Relaxed structures: I-42d CuGaTe2(103) on Fd-3m Si(100)

2 cells of CuGaTe2(103) on 9 of Si(100), with [3-1-1] along [011]; the film is strained by +4.0% and −1.7% in the plane and −0.8% along its normal. The learned potential PET-MAD placed the film on the substrate, for up to three pairs of terminations. DFT then relaxed up to 6 Å on each side of the interface, with the rest of the substrate held and the rest of the film rigid, and the same atoms of each slab alone.

The interface (28 Cu, 28 Ga, 18 H, 153 Si and 56 Te atoms), relaxed in r2SCAN+rVV10:
283
Lattice="-11.5209 0 0 -3.8403 -11.5209 0 0 0 60.48" pbc="T T F"
H -13.438 -9.861 6.773
H -9.598 -9.861 6.773
H -5.758 -9.861 6.773
H -13.438 -6.021 6.773
H -9.598 -6.021 6.773
H -5.758 -6.021 6.773
H -9.598 -2.181 6.773
H -5.758 -2.181 6.773
H -1.918 -2.181 6.773
H -13.447 -7.83 7.923
H -9.606 -7.83 7.923
H -5.766 -7.83 7.923
H -9.606 -3.99 7.923
H -5.766 -3.99 7.923
H -1.926 -3.99 7.923
H -9.606 -0.15 7.923
H -5.766 -0.15 7.923
H -1.926 -0.15 7.923
Si -13.441 -9.298 8.147
Si -9.601 -9.298 8.147
Si -5.761 -9.298 8.147
Si -9.601 -5.457 8.147
Si -5.761 -5.457 8.147
Si -1.92 -5.457 8.147
Si -9.601 -1.617 8.147
Si -5.761 -1.617 8.147
Si -1.92 -1.617 8.147
Si -11.522 -9.625 9.438
Si -7.682 -9.625 9.438
Si -3.842 -9.625 9.438
Si -11.522 -5.785 9.438
Si -7.682 -5.785 9.438
Si -3.842 -5.785 9.438
Si -11.522 -1.945 9.438
Si -7.682 -1.945 9.438
Si -3.842 -1.945 9.438
Si -11.521 -7.703 10.794
Si -7.68 -7.703 10.794
Si -3.84 -7.703 10.794
Si -11.521 -3.863 10.794
Si -7.68 -3.863 10.794
Si -3.84 -3.863 10.794
Si -11.521 -0.022 10.794
Si -7.68 -0.022 10.794
Si -3.84 -0.022 10.794
Si -13.441 -11.519 12.15
Si -9.601 -11.519 12.15
Si -5.761 -11.519 12.15
Si -13.441 -7.679 12.15
Si -9.601 -7.679 12.15
Si -5.761 -7.679 12.15
Si -9.601 -3.838 12.15
Si -5.761 -3.838 12.15
Si -1.921 -3.838 12.15
Si -13.441 -9.601 13.505
Si -9.601 -9.601 13.505
Si -5.76 -9.601 13.505
Si -9.601 -5.76 13.505
Si -5.76 -5.76 13.505
Si -1.92 -5.76 13.505
Si -9.601 -1.92 13.505
Si -5.76 -1.92 13.505
Si -1.92 -1.92 13.505
Si -11.521 -9.601 14.863
Si -7.681 -9.601 14.863
Si -3.84 -9.601 14.863
Si -11.521 -5.76 14.863
Si -7.681 -5.76 14.863
Si -3.84 -5.76 14.863
Si -11.521 -1.92 14.863
Si -7.681 -1.92 14.863
Si -3.84 -1.92 14.863
Si -11.521 -7.681 16.221
Si -7.681 -7.681 16.221
Si -3.84 -7.681 16.221
Si -11.521 -3.84 16.221
Si -7.681 -3.84 16.221
Si -3.84 -3.84 16.221
Si -7.681 0 16.221
Si -3.84 0 16.221
Si 0 0 16.221
Si -13.441 -7.681 17.578
Si -9.601 -7.681 17.578
Si -5.76 -7.681 17.578
Si -9.601 -3.84 17.578
Si -5.76 -3.84 17.578
Si -1.92 -3.84 17.578
Si -9.601 0 17.578
Si -5.76 0 17.578
Si -1.92 0 17.578
Si -13.441 -9.601 18.936
Si -9.601 -9.601 18.936
Si -5.76 -9.601 18.936
Si -9.601 -5.76 18.936
Si -5.76 -5.76 18.936
Si -1.92 -5.76 18.936
Si -9.601 -1.92 18.936
Si -5.76 -1.92 18.936
Si -1.92 -1.92 18.936
Si -11.521 -9.601 20.294
Si -7.681 -9.601 20.294
Si -3.84 -9.601 20.294
Si -11.521 -5.76 20.294
Si -7.681 -5.76 20.294
Si -3.84 -5.76 20.294
Si -11.521 -1.92 20.294
Si -7.681 -1.92 20.294
Si -3.84 -1.92 20.294
Si -11.521 -7.681 21.652
Si -7.681 -7.681 21.652
Si -3.84 -7.681 21.652
Si -11.521 -3.84 21.652
Si -7.681 -3.84 21.652
Si -3.84 -3.84 21.652
Si -7.681 0 21.652
Si -3.84 0 21.652
Si 0 0 21.652
Si -13.441 -7.681 23.009
Si -9.601 -7.681 23.009
Si -5.76 -7.681 23.009
Si -9.601 -3.84 23.009
Si -5.76 -3.84 23.009
Si -1.92 -3.84 23.009
Si -9.601 0 23.009
Si -5.76 0 23.009
Si -1.92 0 23.009
Si -13.441 -9.601 24.367
Si -9.601 -9.601 24.367
Si -5.76 -9.601 24.367
Si -9.601 -5.76 24.367
Si -5.76 -5.76 24.367
Si -1.92 -5.76 24.367
Si -9.601 -1.92 24.367
Si -5.76 -1.92 24.367
Si -1.92 -1.92 24.367
Si -7.672 -9.676 25.718
Si -11.518 -9.582 25.694
Si -3.858 -9.481 25.712
Si -11.527 -5.781 25.713
Si -7.667 -5.722 25.74
Si -3.847 -2.035 25.748
Si -11.528 -1.888 25.74
Si -7.66 -1.928 25.671
Si -3.858 -5.728 25.833
Si -3.862 -11.389 26.994
Si -7.651 -7.721 27.005
Si -3.794 -0.124 27.047
Si -7.608 -0.006 26.967
Si -11.611 -7.695 27.092
Si -11.559 -3.862 27.062
Si -7.596 -3.757 27.113
Si -3.925 -7.643 27.235
Si -3.868 -3.849 27.326
Si -13.387 -11.438 28.21
Si -9.613 -7.673 28.32
Si -9.576 -3.814 28.349
Si -5.734 -0.059 28.383
Si -1.88 -0.053 28.415
Si -13.497 -7.753 28.565
Si -5.913 -7.663 28.61
Si -1.822 -3.815 28.598
Si -5.848 -3.741 28.756
Si -8.932 -9.621 29.441
Si -10.259 -1.817 29.388
Si -9.06 -5.749 29.519
Si -12.813 -9.729 29.714
Si -6.541 -9.709 29.651
Si -1.133 -1.861 29.755
Si -13.309 -5.807 29.886
Si -6.665 -5.764 29.857
Si -6.214 -1.669 30.028
Cu -10.819 -8.907 30.583
Cu -8.361 -1.648 30.933
Te -11.08 -6.181 31.177
Te -13.959 -11.332 31.55
Cu -1.109 -1.007 31.845
Cu -2.662 -6.323 31.919
Te -4.064 -4.255 31.994
Ga -4.931 -0.52 31.979
Te -6.379 -10.466 32.125
Ga -6.373 -5.445 32.241
Te -8.222 -3.504 32.779
Te -10.041 -9.704 32.863
Ga -10.602 -4.509 33.307
Ga -12.549 -10.219 33.467
Te -2.764 -8.176 33.625
Te -12.339 -2.572 33.756
Cu -5.17 -9.105 34.052
Cu -3.179 -3.457 34.202
Te -6.746 -7.12 34.339
Te -4.837 -1.559 34.496
Cu -9.123 -8.138 34.788
Cu -7.26 -2.334 34.866
Te -10.707 -6.179 35.349
Te -8.825 -0.389 35.449
Ga -13.247 -6.945 35.738
Ga -11.335 -1.192 35.752
Te -5.25 -10.65 36.102
Te -3.322 -4.945 36.213
Ga -5.795 -5.886 36.526
Ga -3.875 -0.125 36.526
Te -9.356 -9.625 36.911
Te -7.436 -3.864 36.911
Cu -11.749 -10.535 37.348
Cu -9.829 -4.775 37.348
Te -13.379 -8.612 37.776
Te -11.459 -2.851 37.776
Cu -4.295 -9.416 38.167
Cu -2.375 -3.656 38.167
Te -5.857 -7.452 38.647
Te -3.937 -1.691 38.647
Ga -8.376 -8.318 38.999
Ga -6.455 -2.557 38.999
Te -9.954 -6.26 39.432
Te -8.034 -0.5 39.432
Ga -12.433 -7.218 39.823
Ga -10.513 -1.457 39.823
Te -4.473 -10.957 40.207
Te -2.553 -5.196 40.207
Cu -4.946 -6.107 40.644
Cu -3.026 -0.346 40.644
Te -8.496 -9.943 41.073
Te -6.576 -4.183 41.073
Cu -10.933 -10.748 41.463
Cu -9.013 -4.988 41.463
Te -12.495 -8.783 41.943
Te -10.574 -3.023 41.943
Ga -3.493 -9.649 42.295
Ga -1.573 -3.889 42.295
Te -5.071 -7.592 42.728
Te -3.151 -1.832 42.728
Ga -7.55 -8.549 43.119
Ga -5.63 -2.789 43.119
Te -9.191 -6.528 43.504
Te -7.27 -0.767 43.504
Cu -11.584 -7.438 43.94
Cu -9.663 -1.678 43.94
Te -15.134 -11.275 44.369
Te -13.214 -5.515 44.369
Cu -4.13 -6.319 44.759
Cu -2.21 -0.559 44.759
Te -7.612 -10.115 45.239
Te -5.692 -4.355 45.239
Ga -10.131 -10.981 45.591
Ga -8.211 -5.221 45.591
Te -11.709 -8.924 46.025
Te -9.789 -3.163 46.025
Ga -14.188 -9.881 46.415
Ga -12.268 -4.12 46.415
Te -4.308 -7.86 46.8
Te -2.388 -2.099 46.8
Cu -6.701 -8.77 47.236
Cu -4.78 -3.01 47.236
Te -8.331 -6.846 47.665
Te -6.411 -1.086 47.665
Cu -10.768 -7.651 48.055
Cu -8.848 -1.891 48.055
Te -14.255 -11.444 48.551
Te -12.334 -5.684 48.551
Ga -3.327 -6.578 48.878
Ga -1.407 -0.817 48.878
Te -6.788 -10.25 49.323
Te -4.868 -4.489 49.323
Ga -9.217 -11.256 49.729
Ga -7.297 -5.495 49.729
Te -10.976 -9.283 50.038
Te -9.056 -3.523 50.038
Cu -13.362 -10.175 50.633
Cu -11.442 -4.414 50.633
Te -3.454 -8.178 50.966
Te -1.534 -2.417 50.966
Cu -5.914 -9.078 51.466
Cu -3.994 -3.318 51.466
Ga -9.946 -7.466 51.563
Ga -8.025 -1.706 51.563
Te -7.429 -6.974 51.896
Te -5.509 -1.214 51.896
Ga -2.56 -6.255 52.514
Ga -0.64 -0.494 52.514
Te -11.496 -5.837 52.816
Te -9.576 -0.076 52.816
Te -5.877 -10.361 53.68
Te -3.957 -4.601 53.68

The strained slab of I-42d CuGaTe2(103) alone (28 Cu, 28 Ga and 56 Te atoms), relaxed in r2SCAN+rVV10:
112
Lattice="-11.5209 0 0 -3.8403 -11.5209 0 0 0 36" pbc="T T F"
Te -13.608 -11.02 6.587
Te -11.698 -5.749 6.828
Te -4.201 -4.419 7.429
Te -5.97 -10.445 7.484
Cu -9.309 -1.685 7.484
Cu -0.193 -0.571 7.826
Cu -2.464 -6.092 7.99
Cu -12.193 -7.761 8.245
Te -10.022 -9.274 8.339
Ga -6.309 -5.212 8.543
Ga -8.136 -11.05 8.646
Te -8.379 -3.617 8.66
Ga -12.561 -10.26 8.838
Ga -10.831 -4.674 8.978
Te -12.315 -2.503 9.34
Te -2.859 -8.214 9.469
Cu -3.218 -3.51 9.646
Cu -5.317 -9.314 9.673
Te -6.754 -7.211 10.178
Te -4.813 -1.523 10.24
Cu -9.235 -8.127 10.512
Cu -7.302 -2.261 10.608
Te -8.811 -0.243 11.041
Te -10.762 -6.146 11.151
Ga -11.327 -1.183 11.412
Ga -13.29 -6.92 11.491
Te -5.239 -10.64 11.871
Te -3.321 -4.841 11.86
Ga -5.782 -5.847 12.267
Ga -3.861 -0.086 12.267
Te -9.342 -9.586 12.652
Te -7.422 -3.826 12.652
Cu -11.735 -10.497 13.088
Cu -9.815 -4.736 13.088
Te -13.365 -8.573 13.517
Te -11.445 -2.812 13.517
Cu -4.282 -9.378 13.907
Cu -2.361 -3.617 13.907
Te -5.843 -7.413 14.387
Te -3.923 -1.653 14.387
Ga -8.362 -8.279 14.739
Ga -6.442 -2.518 14.739
Te -9.94 -6.222 15.173
Te -8.02 -0.461 15.173
Ga -12.42 -7.179 15.563
Ga -10.499 -1.418 15.563
Te -4.459 -10.918 15.948
Te -2.539 -5.157 15.948
Cu -4.932 -6.068 16.385
Cu -3.012 -0.307 16.385
Te -8.482 -9.905 16.813
Te -6.562 -4.144 16.813
Cu -10.919 -10.709 17.203
Cu -8.999 -4.949 17.203
Te -12.481 -8.745 17.684
Te -10.561 -2.984 17.684
Ga -3.479 -9.611 18.036
Ga -1.559 -3.85 18.036
Te -5.057 -7.553 18.469
Te -3.137 -1.793 18.469
Ga -7.537 -8.51 18.86
Ga -5.617 -2.75 18.86
Te -9.177 -6.489 19.244
Te -7.257 -0.729 19.244
Cu -11.57 -7.4 19.681
Cu -9.65 -1.639 19.681
Te -15.12 -11.236 20.11
Te -13.2 -5.476 20.11
Cu -4.116 -6.281 20.5
Cu -2.196 -0.52 20.5
Te -7.598 -10.076 20.98
Te -5.678 -4.316 20.98
Ga -10.117 -10.942 21.332
Ga -8.197 -5.182 21.332
Te -11.695 -8.885 21.765
Te -9.775 -3.125 21.765
Ga -14.175 -9.842 22.156
Ga -12.255 -4.082 22.156
Te -4.294 -7.821 22.541
Te -2.374 -2.06 22.541
Cu -6.687 -8.731 22.977
Cu -4.767 -2.971 22.977
Te -8.317 -6.808 23.406
Te -6.397 -1.047 23.406
Cu -10.754 -7.612 23.796
Cu -8.834 -1.852 23.796
Te -14.241 -11.406 24.291
Te -12.321 -5.645 24.291
Ga -3.314 -6.539 24.619
Ga -1.393 -0.778 24.619
Te -6.774 -10.211 25.064
Te -4.854 -4.451 25.064
Ga -9.204 -11.217 25.469
Ga -7.284 -5.457 25.469
Te -10.962 -9.245 25.779
Te -9.042 -3.484 25.779
Cu -13.348 -10.136 26.374
Cu -11.428 -4.375 26.374
Te -3.441 -8.139 26.706
Te -1.52 -2.379 26.706
Cu -5.9 -9.039 27.207
Cu -3.98 -3.279 27.207
Ga -9.932 -7.428 27.304
Ga -8.012 -1.667 27.304
Te -7.415 -6.935 27.637
Te -5.495 -1.175 27.637
Ga -2.546 -6.216 28.254
Ga -0.626 -0.456 28.254
Te -11.483 -5.798 28.556
Te -9.562 -0.037 28.556
Te -5.863 -10.322 29.421
Te -3.943 -4.562 29.421

The interface (28 Cu, 28 Ga, 18 H, 153 Si and 56 Te atoms), relaxed in r2SCAN+rVV10:
283
Lattice="-11.5209 0 0 -3.8403 -11.5209 0 0 0 60.48" pbc="T T F"
H -13.438 -9.861 6.915
H -9.598 -9.861 6.915
H -5.758 -9.861 6.915
H -13.438 -6.021 6.915
H -9.598 -6.021 6.915
H -5.758 -6.021 6.915
H -9.598 -2.181 6.915
H -5.758 -2.181 6.915
H -1.918 -2.181 6.915
H -13.447 -7.83 8.065
H -9.606 -7.83 8.065
H -5.766 -7.83 8.065
H -9.606 -3.99 8.065
H -5.766 -3.99 8.065
H -1.926 -3.99 8.065
H -9.606 -0.15 8.065
H -5.766 -0.15 8.065
H -1.926 -0.15 8.065
Si -13.441 -9.298 8.289
Si -9.601 -9.298 8.289
Si -5.761 -9.298 8.289
Si -9.601 -5.457 8.289
Si -5.761 -5.457 8.289
Si -1.92 -5.457 8.289
Si -9.601 -1.617 8.289
Si -5.761 -1.617 8.289
Si -1.92 -1.617 8.289
Si -11.522 -9.625 9.58
Si -7.682 -9.625 9.58
Si -3.842 -9.625 9.58
Si -11.522 -5.785 9.58
Si -7.682 -5.785 9.58
Si -3.842 -5.785 9.58
Si -11.522 -1.945 9.58
Si -7.682 -1.945 9.58
Si -3.842 -1.945 9.58
Si -11.521 -7.703 10.936
Si -7.68 -7.703 10.936
Si -3.84 -7.703 10.936
Si -11.521 -3.863 10.936
Si -7.68 -3.863 10.936
Si -3.84 -3.863 10.936
Si -11.521 -0.022 10.936
Si -7.68 -0.022 10.936
Si -3.84 -0.022 10.936
Si -13.441 -11.519 12.292
Si -9.601 -11.519 12.292
Si -5.761 -11.519 12.292
Si -13.441 -7.679 12.292
Si -9.601 -7.679 12.292
Si -5.761 -7.679 12.292
Si -9.601 -3.838 12.292
Si -5.761 -3.838 12.292
Si -1.921 -3.838 12.292
Si -13.441 -9.601 13.647
Si -9.601 -9.601 13.647
Si -5.76 -9.601 13.647
Si -9.601 -5.76 13.647
Si -5.76 -5.76 13.647
Si -1.92 -5.76 13.647
Si -9.601 -1.92 13.647
Si -5.76 -1.92 13.647
Si -1.92 -1.92 13.647
Si -11.521 -9.601 15.005
Si -7.681 -9.601 15.005
Si -3.84 -9.601 15.005
Si -11.521 -5.76 15.005
Si -7.681 -5.76 15.005
Si -3.84 -5.76 15.005
Si -11.521 -1.92 15.005
Si -7.681 -1.92 15.005
Si -3.84 -1.92 15.005
Si -11.521 -7.681 16.362
Si -7.681 -7.681 16.362
Si -3.84 -7.681 16.362
Si -11.521 -3.84 16.362
Si -7.681 -3.84 16.362
Si -3.84 -3.84 16.362
Si -7.681 0 16.362
Si -3.84 0 16.362
Si 0 0 16.362
Si -13.441 -7.681 17.72
Si -9.601 -7.681 17.72
Si -5.76 -7.681 17.72
Si -9.601 -3.84 17.72
Si -5.76 -3.84 17.72
Si -1.92 -3.84 17.72
Si -9.601 0 17.72
Si -5.76 0 17.72
Si -1.92 0 17.72
Si -13.441 -9.601 19.078
Si -9.601 -9.601 19.078
Si -5.76 -9.601 19.078
Si -9.601 -5.76 19.078
Si -5.76 -5.76 19.078
Si -1.92 -5.76 19.078
Si -9.601 -1.92 19.078
Si -5.76 -1.92 19.078
Si -1.92 -1.92 19.078
Si -11.521 -9.601 20.436
Si -7.681 -9.601 20.436
Si -3.84 -9.601 20.436
Si -11.521 -5.76 20.436
Si -7.681 -5.76 20.436
Si -3.84 -5.76 20.436
Si -11.521 -1.92 20.436
Si -7.681 -1.92 20.436
Si -3.84 -1.92 20.436
Si -11.521 -7.681 21.793
Si -7.681 -7.681 21.793
Si -3.84 -7.681 21.793
Si -11.521 -3.84 21.793
Si -7.681 -3.84 21.793
Si -3.84 -3.84 21.793
Si -7.681 0 21.793
Si -3.84 0 21.793
Si 0 0 21.793
Si -13.441 -7.681 23.151
Si -9.601 -7.681 23.151
Si -5.76 -7.681 23.151
Si -9.601 -3.84 23.151
Si -5.76 -3.84 23.151
Si -1.92 -3.84 23.151
Si -9.601 0 23.151
Si -5.76 0 23.151
Si -1.92 0 23.151
Si -13.441 -9.601 24.509
Si -9.601 -9.601 24.509
Si -5.76 -9.601 24.509
Si -9.601 -5.76 24.509
Si -5.76 -5.76 24.509
Si -1.92 -5.76 24.509
Si -9.601 -1.92 24.509
Si -5.76 -1.92 24.509
Si -1.92 -1.92 24.509
Si -3.822 -5.782 25.802
Si -11.522 -2.016 25.84
Si -3.836 -1.844 25.819
Si -3.844 -9.696 25.881
Si -11.546 -9.624 25.91
Si -7.667 -9.507 25.85
Si -7.676 -5.752 25.863
Si -7.693 -1.921 25.919
Si -11.541 -5.794 25.956
Si -3.72 -3.812 27.039
Si -3.876 -7.712 27.13
Si -7.698 -11.412 27.162
Si -7.651 -3.875 27.249
Si -11.505 -0.172 27.231
Si -11.618 -7.755 27.345
Si -7.704 -7.62 27.284
Si -11.507 -3.841 27.323
Si -7.763 -0.004 27.327
Si -5.577 -3.795 28.383
Si -1.946 -0.071 28.508
Si -9.594 -11.443 28.558
Si -9.643 -7.664 28.648
Si -5.724 -7.604 28.576
Si -1.979 -3.847 28.629
Si -13.644 -7.783 28.671
Si -9.55 -3.89 28.656
Si -9.69 -0.126 28.778
Si -4.99 -1.857 29.591
Si -5.349 -9.635 29.67
Si -4.993 -5.637 29.727
Si -14.396 -9.743 29.915
Si -2.547 -5.783 29.889
Si -2.631 -1.906 29.899
Si -9.522 -9.561 30.011
Si -9.956 -5.788 30
Si -9.083 -2.077 30.11
Ga -6.771 -2.176 31.037
Ga -12.085 -6.099 31.309
Te -7.322 -10.009 31.372
Te -11.315 -8.786 31.937
Ga -8.628 -5.276 31.872
Te -6.044 -4.708 31.86
Ga -13.981 -9.708 32.256
Te -10.072 -3.033 32.282
Te -2.342 -2.464 32.487
Te -4.17 -7.737 32.732
Cu -6.516 -8.581 33.349
Cu -4.721 -2.776 33.346
Te -6.463 -0.871 33.439
Te -8.336 -6.89 33.893
Cu -8.739 -1.808 34.09
Te -12.24 -5.665 34.152
Te -14.197 -11.357 34.332
Cu -10.716 -7.685 34.251
Ga -1.365 -0.859 34.557
Ga -3.142 -6.534 34.784
Te -6.698 -10.303 35.232
Te -4.739 -4.474 35.285
Ga -9.162 -11.262 35.574
Ga -7.227 -5.363 35.692
Te -8.944 -3.42 36.038
Te -10.884 -9.335 36.099
Cu -13.302 -10.158 36.409
Cu -11.335 -4.403 36.366
Te -3.305 -8.187 36.846
Te -1.385 -2.426 36.846
Cu -5.742 -8.992 37.236
Cu -3.822 -3.231 37.236
Te -7.304 -7.027 37.717
Te -5.384 -1.266 37.717
Ga -9.823 -7.893 38.069
Ga -7.903 -2.132 38.069
Te -11.401 -5.836 38.502
Te -9.481 -0.075 38.502
Ga -2.359 -6.793 38.892
Ga -0.439 -1.032 38.892
Te -5.92 -10.532 39.277
Te -4 -4.771 39.277
Cu -8.313 -11.442 39.714
Cu -6.393 -5.682 39.714
Te -9.943 -9.518 40.143
Te -8.023 -3.758 40.143
Cu -12.38 -10.323 40.533
Cu -10.46 -4.563 40.533
Te -13.942 -8.359 41.013
Te -12.022 -2.598 41.013
Ga -4.94 -9.225 41.365
Ga -3.02 -3.464 41.365
Te -6.518 -7.167 41.798
Te -4.598 -1.407 41.798
Ga -8.997 -8.124 42.189
Ga -7.077 -2.364 42.189
Te -10.638 -6.103 42.573
Te -8.717 -0.343 42.573
Cu -13.031 -7.014 43.01
Cu -11.111 -1.253 43.01
Te -5.06 -10.85 43.439
Te -3.14 -5.09 43.439
Cu -5.577 -5.895 43.829
Cu -3.657 -0.134 43.829
Te -9.059 -9.69 44.309
Te -7.139 -3.93 44.309
Ga -11.578 -10.556 44.661
Ga -9.658 -4.796 44.661
Te -13.156 -8.499 45.095
Te -11.236 -2.739 45.095
Ga -4.114 -9.456 45.485
Ga -2.194 -3.696 45.485
Te -5.755 -7.435 45.87
Te -3.835 -1.674 45.87
Cu -8.148 -8.345 46.306
Cu -6.228 -2.585 46.306
Te -9.778 -6.421 46.735
Te -7.858 -0.661 46.735
Cu -12.215 -7.226 47.125
Cu -10.295 -1.466 47.125
Te -4.176 -11.022 47.606
Te -2.256 -5.262 47.606
Ga -4.775 -6.128 47.958
Ga -2.855 -0.367 47.958
Te -8.273 -9.831 48.391
Te -6.353 -4.07 48.391
Ga -10.733 -10.827 48.794
Ga -8.812 -5.067 48.794
Te -12.328 -8.765 49.163
Te -10.408 -3.004 49.163
Cu -3.206 -9.613 49.559
Cu -1.286 -3.852 49.559
Te -4.92 -7.758 50.047
Te -3 -1.997 50.047
Cu -7.361 -8.758 50.576
Cu -5.441 -2.998 50.576
Te -8.845 -6.624 50.914
Te -6.924 -0.864 50.914
Ga -11.356 -7.55 51.318
Ga -9.435 -1.79 51.318
Te -14.933 -11.221 51.564
Ga -4.126 -5.835 51.621
Te -13.013 -5.46 51.564
Ga -2.206 -0.074 51.621
Cu -9.883 -10.526 52.411
Cu -7.963 -4.765 52.411
Te -7.457 -9.957 52.866
Cu -13.347 -9.884 52.859
Te -5.537 -4.196 52.866
Cu -11.427 -4.124 52.859
Te -11.316 -8.78 53.587
Te -9.396 -3.019 53.587

The strained slab of I-42d CuGaTe2(103) alone (28 Cu, 28 Ga and 56 Te atoms), relaxed in r2SCAN+rVV10:
112
Lattice="-11.5209 0 0 -3.8403 -11.5209 0 0 0 35.84" pbc="T T F"
Te -7.551 -10.158 6.599
Te -5.631 -4.398 6.598
Te -11.672 -9.071 7.407
Te -9.752 -3.31 7.407
Ga -9.682 -10.726 7.686
Ga -7.762 -4.966 7.686
Te -4.227 -8.004 8.235
Te -2.307 -2.243 8.235
Ga -13.887 -9.744 8.575
Ga -11.967 -3.983 8.575
Cu -6.582 -9.036 8.691
Cu -4.662 -3.276 8.69
Te -8.21 -7.051 9.201
Te -6.29 -1.291 9.201
Cu -10.645 -7.925 9.512
Cu -8.725 -2.164 9.512
Te -12.257 -6.005 10.125
Te -10.337 -0.244 10.125
Ga -3.351 -6.754 10.398
Ga -1.431 -0.994 10.398
Te -6.757 -10.417 10.868
Te -4.837 -4.656 10.868
Ga -9.214 -11.431 11.261
Ga -7.293 -5.671 11.261
Te -10.85 -9.4 11.63
Te -8.93 -3.639 11.63
Cu -13.25 -10.31 12.052
Cu -11.33 -4.55 12.052
Te -3.352 -8.381 12.506
Te -1.432 -2.621 12.506
Cu -5.789 -9.186 12.896
Cu -3.869 -3.426 12.896
Te -7.351 -7.221 13.376
Te -5.431 -1.461 13.376
Ga -9.87 -8.087 13.728
Ga -7.95 -2.327 13.728
Te -11.448 -6.03 14.161
Te -9.528 -0.27 14.161
Ga -2.406 -6.987 14.552
Ga -0.486 -1.227 14.552
Te -5.967 -10.726 14.937
Te -4.046 -4.966 14.937
Cu -6.44 -5.876 15.373
Cu -4.519 -0.116 15.373
Te -9.99 -9.713 15.802
Te -8.07 -3.953 15.802
Cu -12.427 -10.518 16.192
Cu -10.507 -4.757 16.192
Te -13.989 -8.553 16.672
Te -12.068 -2.793 16.672
Ga -4.987 -9.419 17.024
Ga -3.067 -3.659 17.024
Te -6.565 -7.362 17.458
Te -4.645 -1.601 17.458
Ga -9.044 -8.319 17.848
Ga -7.124 -2.558 17.848
Te -10.684 -6.297 18.233
Te -8.764 -0.537 18.233
Cu -13.078 -7.208 18.67
Cu -11.157 -1.448 18.67
Te -5.107 -11.045 19.098
Te -3.187 -5.284 19.098
Cu -5.624 -6.089 19.488
Cu -3.704 -0.329 19.488
Te -9.106 -9.885 19.969
Te -7.186 -4.124 19.969
Ga -11.625 -10.751 20.321
Ga -9.705 -4.99 20.321
Te -13.203 -8.693 20.754
Te -11.283 -2.933 20.754
Ga -4.161 -9.65 21.145
Ga -2.241 -3.89 21.145
Te -5.802 -7.629 21.529
Te -3.881 -1.869 21.529
Cu -8.195 -8.54 21.966
Cu -6.274 -2.779 21.966
Te -9.825 -6.616 22.395
Te -7.905 -0.855 22.395
Cu -12.262 -7.421 22.785
Cu -10.342 -1.66 22.785
Te -4.223 -11.216 23.265
Te -2.303 -5.456 23.265
Ga -4.822 -6.322 23.617
Ga -2.902 -0.562 23.617
Te -8.32 -10.025 24.05
Te -6.4 -4.265 24.05
Ga -10.779 -11.021 24.454
Ga -8.859 -5.261 24.454
Te -12.375 -8.959 24.822
Te -10.455 -3.199 24.822
Cu -14.774 -9.807 25.218
Cu -12.854 -4.047 25.218
Te -4.967 -7.952 25.706
Te -3.047 -2.191 25.706
Cu -7.407 -8.953 26.236
Cu -5.487 -3.192 26.236
Te -8.891 -6.818 26.573
Te -6.971 -1.058 26.573
Ga -11.402 -7.744 26.978
Ga -9.482 -1.984 26.978
Te -14.98 -11.415 27.224
Te -13.06 -5.655 27.224
Ga -4.173 -6.029 27.281
Ga -2.253 -0.269 27.281
Cu -9.93 -10.72 28.07
Cu -8.01 -4.96 28.07
Te -7.504 -10.151 28.526
Cu -13.394 -10.079 28.518
Te -5.584 -4.391 28.526
Cu -11.474 -4.318 28.518
Te -11.363 -8.974 29.247
Te -9.443 -3.213 29.247
